Relaxed surfaces of Sc2Lu2C3 (I213)

Miller indices refer to the conventional cell with roughly a = 7.4 Å. A slab's termination, or an adsorbate's site, needn't be the most stable one. Unless it was free, the lattice is the bulk crystal's, which may come from another functional.

A (100) slab (18 C, 12 Lu and 12 Sc atoms), relaxed in r2SCAN with the first 16 atoms held:
42
Lattice="7.4309 0 0 0 7.4309 0 0 0 26.3863" pbc="T T F"
C 0.844 0 11.335
C 6.587 3.715 11.335
Lu 1.507 5.222 11.686
Lu 5.924 5.924 11.686
C 3.715 5.573 12.349
Sc 3.394 0.321 12.872
Sc 4.037 3.394 12.872
C 5.573 0.844 13.193
C 1.858 2.871 13.193
Sc 0.321 0.321 13.514
Sc 7.11 3.394 13.514
C 0 5.573 14.037
Lu 2.209 5.222 14.7
Lu 5.222 5.924 14.7
C 2.871 0 15.051
C 4.56 3.715 15.051
Lu 5.369 1.15 7.901
Lu 2.06 2.565 7.901
C 7.43 1.858 8.699
Sc 7.042 4.021 9.199
Sc 0.388 7.127 9.199
C 1.824 4.496 9.417
C 5.606 6.651 9.417
C 3.714 1.858 9.455
Sc 3.961 4.034 9.911
Sc 3.468 7.113 9.91
C 3.715 1.859 10.936
Lu 5.937 1.519 10.979
Lu 1.493 2.197 10.979
Lu 5.209 1.519 15.407
Lu 2.223 2.197 15.407
C 0 1.859 15.45
Sc 7.185 4.034 16.476
Sc 0.248 7.113 16.477
C 0.001 1.858 16.931
C 1.891 4.496 16.969
C 5.541 6.651 16.969
Sc 4.105 4.021 17.187
Sc 3.327 7.127 17.188
C 3.717 1.858 17.688
Lu 5.778 1.15 18.485
Lu 1.655 2.565 18.485

A (100) slab (18 C, 12 Lu and 12 Sc atoms), relaxed in r2SCAN with the first 14 atoms held:
42
Lattice="7.4309 0 0 0 7.4309 0 0 0 25.7239" pbc="T T F"
Lu 2.209 5.222 11.335
Lu 5.222 5.924 11.335
C 2.871 0 11.686
C 4.56 3.715 11.686
Lu 5.222 1.507 12.037
Lu 2.209 2.209 12.037
C 0 1.858 12.7
Sc 7.11 4.037 13.223
Sc 0.321 7.11 13.223
C 1.858 4.56 13.544
C 5.573 6.587 13.544
Sc 4.037 4.037 13.865
Sc 3.394 7.11 13.865
C 3.715 1.858 14.388
Lu 5.95 1.609 7.554
Lu 1.481 2.107 7.554
C 0.379 0.105 7.855
C 7.052 3.611 7.855
Lu 1.501 5.447 8.223
Lu 5.93 5.699 8.223
C 3.715 5.573 9.104
Sc 3.428 0.354 9.551
Sc 4.003 3.362 9.551
C 5.508 1.18 9.738
C 1.923 2.535 9.738
Sc 0.226 0.375 10.053
Sc 7.205 3.34 10.053
C 0 5.573 10.349
Lu 5.919 1.553 15.085
Lu 1.512 2.163 15.085
C 0.617 0.017 15.34
C 6.814 3.698 15.34
Lu 1.481 5.346 15.817
Lu 5.95 5.8 15.817
C 3.715 5.573 16.179
Sc 3.59 0.376 17.071
Sc 3.841 3.34 17.071
C 5.51 1.489 17.329
C 1.921 2.226 17.329
Sc 0.142 0.349 17.568
Sc 7.289 3.366 17.568
C 0 5.573 17.641

A (301) slab (30 C, 20 Lu and 20 Sc atoms), relaxed in r2SCAN with the first 22 atoms held:
70
Lattice="7.4309 0 0 3.7154 11.7493 0 0 0 26.6049" pbc="T T F"
Sc 7.752 5.672 11.326
Lu 9.64 11.527 11.288
Lu 1.507 0.444 11.51
C 5.573 5.074 11.465
C 7.431 7.904 11.519
Sc 3.394 5.469 11.935
C 6.587 1.762 12.32
Sc 7.11 9.806 12.704
Lu 1.507 3.081 13.129
C 3.715 7.37 13.121
C 9.289 10.2 13.174
Sc 4.037 9.602 13.313
Lu 5.924 3.747 13.351
C 8.275 5.287 13.495
Lu 5.924 6.828 13.638
Sc 4.037 0.972 13.676
C 1.858 0.374 13.815
C 3.715 3.204 13.869
Lu 8.938 7.494 13.86
Sc 7.11 0.769 14.285
C 6.587 8.812 14.67
Sc 3.394 5.106 15.054
Sc 3.462 7.771 8.153
Lu 5.314 1.103 8.304
Sc 7.569 7.371 8.643
C 5.529 8.472 8.624
Lu 2.15 1.612 8.678
C 4.211 3.108 8.719
C 9.381 9.311 8.887
Lu 2.221 4.635 8.987
C 7.506 5.306 9.039
Sc 4.009 10.393 9.033
Lu 5.263 5.14 9.15
C 7.397 0.892 9.26
Sc 7.256 10.004 9.54
C 3.193 6.47 9.892
C 3.676 0.479 9.992
Sc 7.155 2.853 10.352
C 1.876 3.099 10.793
Lu 5.21 7.84 10.821
Sc 4.052 2.551 10.871
Lu 9.652 8.431 11.023
C 4.31 10.034 11.196
C 7.383 11.488 11.235
C 7.434 2.666 15.484
Lu 8.965 10.15 15.504
C 5.502 5.685 15.571
Sc 7.63 4.922 15.717
Lu 5.933 10.745 15.699
C 4.37 0.525 15.794
Lu 2.215 2.147 16.002
Sc 4.062 7.936 16.059
Lu 5.223 2.679 16.215
C 9.306 7.379 16.16
Sc 7.174 7.729 16.629
C 3.737 10.213 16.622
C 3.217 4.095 17.139
Sc 7.309 0.405 17.746
C 7.453 9.687 17.689
Lu 5.226 5.475 17.884
Sc 4.062 0.152 17.973
C 7.467 5.234 17.952
Lu 2.178 5.946 17.995
C 1.983 1.204 18.124
C 4.197 7.551 18.233
Sc 7.55 3.172 18.341
Lu 9.69 9.072 18.283
C 5.55 2.078 18.405
Lu 5.33 9.506 18.625
Sc 3.487 2.776 18.863

A (321) slab (36 C, 24 Lu and 24 Sc atoms), relaxed in r2SCAN with the first 31 atoms held:
84
Lattice="6.4353 0 0 -2.1451 16.0525 0 0 0 26.8583" pbc="T T F"
Sc -0.185 13.66 11.294
C 0.585 1.564 11.592
Sc 1.96 3.362 11.601
C 0.585 8.834 11.727
C -0.585 4.925 11.818
Lu 1.681 10.893 11.772
Sc 4.846 10.893 11.772
C 2.73 6.228 11.998
Lu 5.16 2.758 12.335
Lu 5.16 7.593 12.39
Sc 4.105 15.656 12.422
C 3.705 12.691 12.54
Lu 3.015 0.542 12.578
C 3.705 9.329 12.946
Sc 1.96 7.927 13.28
C 0.585 11.883 13.578
Sc 1.96 13.681 13.587
C 2.73 3.101 13.713
Sc 0.556 5.16 13.758
Lu 3.826 5.16 13.758
C -0.585 15.245 13.804
C 4.875 0.495 13.984
Lu -1.275 13.078 14.321
Lu 0.87 1.86 14.376
Sc -0.185 9.923 14.408
C -0.585 6.958 14.526
Lu 3.015 10.861 14.564
C 5.85 3.596 14.932
Sc 4.105 2.194 15.266
C 2.73 6.15 15.564
Sc 4.105 7.948 15.573
Sc 4.084 14.996 7.736
C 4.458 0.432 7.822
Lu -0.62 6.703 7.864
C 5.343 1.422 7.973
Sc 2.648 5.931 7.956
C 2.908 13.211 7.982
C 4.689 4.733 8.17
Lu 1.068 14.461 8.239
Lu 3.364 2.867 8.375
Sc 2.012 11.284 8.42
C 1.404 7.677 8.639
Lu -1.392 12.108 8.601
Sc -0.124 3.414 8.812
C 1.764 4.441 9.197
Sc -0.111 9.087 9.674
C 4.958 7.346 9.805
C -1.558 14.679 9.818
Lu 1.772 0.61 9.882
C 3.628 10.776 9.87
C 0.504 11.919 9.976
Sc 5.024 0.626 10.065
Lu 3.04 8.493 10.159
Sc 4.165 5.321 10.41
Lu 3.004 13.377 10.423
C 3.651 2.237 10.629
Lu 0.878 6.192 10.572
C 1.476 15.106 10.863
C 2.827 13.293 15.503
Lu 3.652 15.405 15.744
C 1.504 9.57 15.819
Sc 0.426 15.519 15.857
C 4.87 10.706 16.128
Lu 0.901 7.354 16.24
Sc 2.042 4.114 16.338
Lu 0.87 12.107 16.314
Lu 5.158 5.213 16.465
C 1.395 1.244 16.732
Sc 4.003 12.515 17.242
C -0.579 14.047 17.182
C 3.973 3.434 17.372
Sc -0.283 2.825 17.66
C 4.85 7.55 17.693
C 2.49 15.94 17.748
C 0.647 4.996 17.822
Lu -0.366 9.56 17.83
Sc 2.69 9.741 17.762
C 2.103 11.888 18.178
Lu 3.121 1.572 18.305
Lu 2.883 6.362 18.29
Sc 1.357 14.066 18.436
Lu -1.678 15.781 18.418
C 1.418 8.052 18.54
Sc -0.096 6.643 19.071

A (211) slab (24 C, 16 Lu and 16 Sc atoms), relaxed in r2SCAN with the first 22 atoms held:
56
Lattice="6.4353 0 0 0 10.5089 0 0 0 26.7175" pbc="T T F"
C 0.585 0.597 11.285
C 3.705 4.538 11.354
C 2.73 8.598 12.043
C 5.85 7.285 12.112
Sc 1.96 5.708 12.195
Lu 5.16 10.012 12.17
C 3.705 1.314 12.388
C 0.585 3.941 12.526
Sc 1.96 0 12.981
Lu 5.16 5.254 13.03
Sc 6.25 2.173 13.712
Lu 3.015 3.124 13.687
Sc 0.556 7.882 13.974
Lu 3.826 7.882 13.974
C 2.73 5.851 14.319
C 5.85 9.792 14.388
C 1.56 2.03 15.146
C 4.875 3.344 15.077
Sc 4.105 0.454 15.229
Lu 0.87 4.758 15.204
C 5.85 6.568 15.422
C 2.73 9.195 15.56
Lu 5.396 3.484 7.653
Sc 2.154 1.736 7.793
Lu 6.149 7.591 7.985
Sc 2.895 8.233 8.132
C 4.942 5.693 8.374
C 1.609 9.993 8.358
C 0.764 3.13 8.919
C 3.931 2.126 8.967
Lu 2.935 4.804 9.082
Sc 6.181 0.42 9.151
C 1.578 6.74 9.278
C 4.817 9.014 9.34
Sc 6.329 5.24 9.988
Lu 3.097 0.03 10.076
Sc 4.118 7.35 10.725
Lu 0.873 8.433 10.712
Lu 1.72 2.61 10.993
Sc 4.89 2.664 10.97
Lu 0.875 0.043 16.049
Sc 4.071 5.21 16.064
Lu 5.205 8.431 16.714
Sc 1.98 7.333 16.751
Lu 5.988 2.614 17.201
Sc 2.722 2.678 17.213
C 4.891 0.427 17.323
C 1.533 4.772 17.397
C 3.865 7.074 17.928
C 0.736 8.677 17.959
C 4.614 4.165 18.118
Sc 6.008 5.823 18.101
C 1.462 1.16 18.172
Lu 2.892 9.885 18.191
Sc 6.345 10.436 18.935
Lu 3.008 5.337 19.035
